Relaxed structures: R-3m KNdTe2(10-14) on P42/mnm SnO2(100)

1 cell of KNdTe2(10-14) on 3 of SnO2(100), with [1-210] along [010]; the film is strained by +3.4% and −0.8% in the plane and −0.1% along its normal. The learned potential PET-MAD placed the film on the substrate, for up to three pairs of terminations. DFT then relaxed up to 6 Å on each side of the interface, with the rest of the substrate held and the rest of the film rigid, and the same atoms of each slab alone.

The interface (7 K, 7 Nd, 48 O, 24 Sn and 14 Te atoms), relaxed in r2SCAN+rVV10:
100
Lattice="0 4.7519 0 -9.6145 0 0 0 0 56" pbc="T T F"
O -6.41 1.725 7.347
O -3.206 1.725 7.347
O -0.001 1.725 7.347
Sn -8.013 2.321 8.381
Sn -4.808 2.321 8.381
Sn -1.603 2.321 8.381
O -6.41 3.425 9.241
O -3.205 3.425 9.241
O 0 3.425 9.241
O -8.013 0.973 9.898
O -4.809 0.973 9.898
O -1.604 0.973 9.898
Sn -6.411 0.005 10.783
Sn -3.206 0.005 10.783
Sn -0.001 0.005 10.783
O -8.013 3.822 11.691
O -4.809 3.822 11.691
O -1.604 3.822 11.691
O -6.41 1.451 12.242
O -3.205 1.451 12.242
O 0 1.451 12.242
Sn -8.012 2.376 13.155
Sn -4.807 2.376 13.155
Sn -1.602 2.376 13.155
O -6.41 3.3 14.078
O -3.205 3.3 14.078
O 0 3.3 14.078
O -8.012 0.923 14.607
O -4.807 0.923 14.607
O -1.602 0.923 14.607
Sn -6.41 0 15.531
Sn -3.205 0 15.531
Sn 0 0 15.531
O -8.012 3.828 16.454
O -4.807 3.828 16.454
O -1.602 3.828 16.454
O -6.41 1.452 16.983
O -3.205 1.452 16.983
O 0 1.452 16.983
Sn -8.012 2.376 17.907
Sn -4.807 2.376 17.907
Sn -1.602 2.376 17.907
O -6.41 3.3 18.831
O -3.205 3.3 18.831
O 0 3.3 18.831
O -8.012 0.923 19.359
O -4.807 0.923 19.359
O -1.602 0.923 19.359
Sn -6.41 0 20.283
Sn -3.205 0 20.283
Sn 0 0 20.283
O -8.018 3.809 21.152
O -4.796 3.812 21.179
O -1.607 3.818 21.215
O -6.395 1.385 21.784
O -0.039 1.434 21.758
O -3.182 1.452 21.777
Sn -8.039 2.359 22.575
Sn -4.762 2.4 22.66
Sn -1.616 2.412 22.75
O -6.435 3.347 23.379
O -9.57 3.377 23.52
O -3.216 3.397 23.645
O -8.05 1.078 24.182
O -4.795 1.057 24.2
O -1.571 1.05 24.293
Sn -6.421 4.751 24.762
Sn -9.58 4.677 25.074
Sn -3.211 0.006 25.289
O -5.045 3.814 25.884
O -7.852 3.946 25.952
O -1.507 3.867 26.016
Te -3.82 1.237 27.861
Nd -6.226 3.592 27.885
Te -8.332 1.262 28.364
K -1.276 3.553 28.494
Te -5.866 3.607 31.17
Nd -8.012 1.237 31.514
K -3.251 1.227 31.505
Te -0.582 3.616 31.746
Te -7.936 1.212 34.704
Nd -0.529 3.632 34.85
K -5.341 3.639 34.852
Te -2.74 1.307 35
Te -0.481 3.588 38.031
K -7.501 1.263 38.179
Nd -2.689 1.256 38.177
Te -4.899 3.683 38.327
Te -2.641 1.212 41.358
Nd -4.849 3.632 41.504
K -0.046 3.639 41.506
Te -7.059 1.307 41.654
Te -4.879 3.658 44.754
Nd -7.065 1.28 44.899
K -2.291 1.278 44.897
Te -9.302 3.657 44.932
Nd -9.449 3.658 48.049
Te -7.208 1.284 48.116
K -4.52 3.66 48.27
Te -1.889 1.279 48.428

The strained slab of R-3m KNdTe2(10-14) alone (7 K, 7 Nd and 14 Te atoms), relaxed in r2SCAN+rVV10:
28
Lattice="0 4.7519 0 -9.6145 0 0 0 0 33.6" pbc="T T F"
Te -3.776 1.266 6.636
K -1.088 3.641 6.706
Te -7.994 1.265 6.952
Nd -5.793 3.641 7.075
Nd -8.155 1.262 10.125
K -3.286 1.266 10.115
Te -5.944 3.639 10.112
Te -0.679 3.639 10.268
Te -8.113 1.232 13.32
K -5.519 3.658 13.469
Nd -0.707 3.651 13.466
Te -2.917 1.326 13.616
Te -0.658 3.608 16.647
K -7.678 1.282 16.796
Nd -2.866 1.275 16.794
Te -5.077 3.703 16.943
Te -2.818 1.232 19.974
Nd -5.026 3.651 20.12
K -0.223 3.658 20.123
Te -7.236 1.326 20.27
Te -5.056 3.677 23.371
Nd -7.243 1.3 23.515
K -2.468 1.297 23.514
Te -9.479 3.677 23.549
Te -7.385 1.303 26.733
Nd -0.012 3.678 26.665
K -4.698 3.68 26.887
Te -2.067 1.299 27.045
